Relaxed structures: Fm-3m LiBr(110) on P212121 Ag2GeO3(001)

3 cells of LiBr(110) on 2 of Ag2GeO3(001), with [1-1-2] along [010]; the film is strained by +4.0% and −1.3% in the plane and −0.6% along its normal. The learned potential PET-MAD placed the film on the substrate, for up to three pairs of terminations. DFT then relaxed up to 6 Å on each side of the interface, with the rest of the substrate held and the rest of the film rigid, and the same atoms of each slab alone.

The interface (40 Ag, 30 Br, 20 Ge, 30 Li and 60 O atoms), relaxed in r2SCAN+rVV10:
180
Lattice="0 6.9306 0 -9.3033 0 0 0 0 57.6" pbc="T T F"
O -8.188 6.432 6.655
O -3.536 6.432 6.655
Ag -7.013 1.195 7.289
Ag -2.361 1.195 7.289
Ag -4.698 2.594 8.05
Ag -0.046 2.594 8.05
Ge -8.987 6.095 8.108
Ge -4.335 6.095 8.108
O -5.495 4.724 8.15
O -0.843 4.724 8.15
O -5.153 0.563 8.765
O -0.502 0.563 8.765
O -7.303 2.812 9.051
O -2.651 2.812 9.051
Ge -6.684 4.372 9.451
Ge -2.032 4.372 9.451
O -7.894 5.654 9.489
O -3.243 5.654 9.489
Ag -6.518 0.801 10.337
Ag -1.866 0.801 10.337
O -5.984 4.382 11.071
O -1.332 4.382 11.071
Ag -9.178 2.71 11.281
Ag -4.527 2.71 11.281
Ag -4.667 6.12 11.722
Ag -0.016 6.12 11.722
O -7.904 0.975 11.934
O -3.252 0.975 11.934
Ag -7.399 4.347 12.835
Ag -2.747 4.347 12.835
Ge -7.084 0.901 13.48
Ge -2.432 0.901 13.48
O -5.938 2.278 13.513
O -1.286 2.278 13.513
O -6.29 6.319 13.739
O -1.638 6.319 13.739
O -8.616 4.077 14.564
O -3.964 4.077 14.564
O -8.264 1.187 14.79
O -3.612 1.187 14.79
Ge -4.758 2.564 14.823
Ge -0.106 2.564 14.823
Ag -5.073 6.049 15.468
Ag -0.421 6.049 15.468
O -5.578 2.49 16.369
O -0.927 2.49 16.369
Ag -7.064 4.202 16.519
Ag -2.413 4.202 16.519
Ag -6.891 0.737 17.028
Ag -2.239 0.737 17.028
O -8.377 5.955 17.178
O -3.725 5.955 17.178
Ag -8.882 2.583 18.079
Ag -4.231 2.583 18.079
Ge -9.197 6.029 18.724
Ge -4.545 6.029 18.724
O -5.691 4.653 18.758
O -1.039 4.653 18.758
O -5.34 0.612 18.983
O -0.688 0.612 18.983
O -7.665 2.853 19.809
O -3.014 2.853 19.809
O -8.017 5.743 20.034
O -3.365 5.743 20.034
Ge -6.871 4.367 20.068
Ge -2.22 4.367 20.068
Ag -6.556 0.882 20.712
Ag -1.905 0.882 20.712
O -6.051 4.44 21.613
O -1.399 4.44 21.613
Ag -9.216 2.728 21.763
Ag -4.565 2.728 21.763
Ag -4.739 6.194 22.273
Ag -0.087 6.194 22.273
O -7.904 0.975 22.423
O -3.252 0.975 22.423
Ag -7.399 4.347 23.324
Ag -2.747 4.347 23.324
Ge -7.084 0.901 23.968
Ge -2.432 0.901 23.968
O -5.938 2.278 24.002
O -1.286 2.278 24.002
O -6.29 6.319 24.227
O -1.638 6.319 24.227
O -8.616 4.077 25.053
O -3.964 4.077 25.053
O -8.264 1.187 25.278
O -3.612 1.187 25.278
Ge -4.758 2.564 25.312
Ge -0.106 2.564 25.312
Ag -5.073 6.049 25.957
Ag -0.421 6.049 25.957
O -0.952 2.484 26.831
O -5.565 2.529 26.87
Ag -2.367 4.169 27.046
Ag -7.017 4.221 27.068
Ag -6.819 0.739 27.537
Ag -2.367 0.673 27.45
O -8.324 5.962 27.589
O -3.797 5.705 27.745
Ag -8.879 2.62 28.54
Ag -4.191 2.682 28.634
Ge -9.227 6.161 29.081
O -0.841 0.677 29.23
O -0.911 4.688 29.299
O -5.08 0.623 29.394
Ge -4.376 5.984 29.379
O -5.5 4.699 29.878
O -7.714 3.178 30.263
O -7.968 6.149 30.321
O -2.934 3.006 30.432
O -3.068 5.85 30.606
Ge -1.964 4.436 30.718
Ge -7.036 4.694 30.791
Ag -6.588 1.141 30.885
Ag -2.098 1.002 31.214
Ag -8.965 2.244 31.895
Ag -4.557 2.879 31.965
O -1.034 4.239 32.16
O -7.016 4.899 32.489
Li -8.845 5.086 33.044
Br -6.351 1.745 33.441
Br -0.713 0.485 33.51
Li -6.022 6.048 33.484
Li -1.861 3.406 33.679
Br -3.777 5.008 33.82
Br -0.268 3.875 35.505
Li -2.234 6.387 35.649
Li -8.171 1.501 35.749
Br -3.492 1.696 35.68
Li -4.98 3.902 35.845
Br -6.682 6.144 35.869
Br -0.455 0.433 37.521
Li -5.054 0.48 37.519
Br -6.627 2.719 37.54
Li -1.961 2.729 37.505
Li -8.209 5.035 37.587
Br -3.466 5.073 37.599
Li -8.169 1.588 39.488
Br -3.517 1.588 39.488
Li -5.067 3.898 39.488
Br -0.416 3.898 39.488
Br -6.618 6.208 39.488
Li -1.966 6.208 39.488
Li -5.067 0.432 41.401
Br -0.416 0.432 41.401
Br -6.618 2.743 41.401
Li -1.966 2.743 41.401
Li -8.169 5.053 41.401
Br -3.517 5.053 41.401
Li -8.169 1.588 43.314
Br -3.517 1.588 43.314
Li -5.067 3.898 43.314
Br -0.416 3.898 43.314
Br -6.618 6.208 43.314
Li -1.966 6.208 43.314
Li -5.067 0.432 45.227
Br -0.416 0.432 45.227
Br -6.618 2.743 45.227
Li -1.966 2.743 45.227
Li -8.169 5.053 45.227
Br -3.517 5.053 45.227
Li -8.16 1.586 47.038
Li -5.059 3.896 47.038
Li -1.958 6.206 47.038
Br -3.515 1.585 47.121
Br -0.413 3.895 47.121
Br -6.616 6.205 47.121
Br -0.409 0.427 49.001
Br -6.611 2.737 49.001
Br -3.51 5.048 49.001
Li -5.067 0.433 49.217
Li -1.966 2.744 49.217
Li -8.168 5.054 49.217
Li -8.175 1.603 50.609
Li -5.074 3.913 50.609
Li -1.973 6.224 50.609
Br -3.521 1.594 50.969
Br -0.42 3.904 50.969
Br -6.622 6.215 50.969

The strained slab of Fm-3m LiBr(110) alone (30 Br and 30 Li atoms), relaxed in r2SCAN+rVV10:
60
Lattice="0 6.9306 0 -9.3033 0 0 0 0 30.24" pbc="T T F"
Br -0.353 0.328 6.5
Br -6.596 2.722 6.533
Br -3.562 5.114 6.52
Li -5.15 0.553 6.902
Li -2.165 3.054 6.906
Li -8.23 5.168 6.899
Li -8.191 1.573 8.24
Li -5.105 3.924 8.305
Li -1.949 6.258 8.268
Br -3.488 1.6 8.469
Br -0.407 3.867 8.474
Br -6.603 6.2 8.51
Li -5.062 0.446 10.445
Br -0.411 0.426 10.363
Br -6.61 2.744 10.367
Li -1.955 2.755 10.445
Li -8.162 5.055 10.45
Br -3.507 5.057 10.361
Li -8.161 1.592 12.259
Br -3.509 1.592 12.259
Li -5.059 3.902 12.259
Br -0.408 3.902 12.259
Br -6.61 6.212 12.259
Li -1.958 6.212 12.259
Li -5.059 0.437 14.172
Br -0.408 0.437 14.172
Br -6.61 2.747 14.172
Li -1.958 2.747 14.172
Li -8.161 5.057 14.172
Br -3.509 5.057 14.172
Li -8.161 1.592 16.085
Br -3.509 1.592 16.085
Li -5.059 3.902 16.085
Br -0.408 3.902 16.085
Br -6.61 6.212 16.085
Li -1.958 6.212 16.085
Li -5.059 0.437 17.998
Br -0.408 0.437 17.998
Br -6.61 2.747 17.998
Li -1.958 2.747 17.998
Li -8.161 5.057 17.998
Br -3.509 5.057 17.998
Li -8.152 1.59 19.809
Li -5.051 3.9 19.809
Li -1.95 6.21 19.809
Br -3.506 1.589 19.892
Br -0.405 3.899 19.892
Br -6.607 6.21 19.892
Br -0.4 0.431 21.772
Br -6.603 2.741 21.772
Br -3.502 5.052 21.772
Li -5.059 0.438 21.988
Li -1.958 2.748 21.988
Li -8.16 5.058 21.988
Li -8.167 1.607 23.38
Li -5.066 3.918 23.38
Li -1.965 6.228 23.38
Br -3.513 1.598 23.74
Br -0.412 3.908 23.74
Br -6.614 6.219 23.74
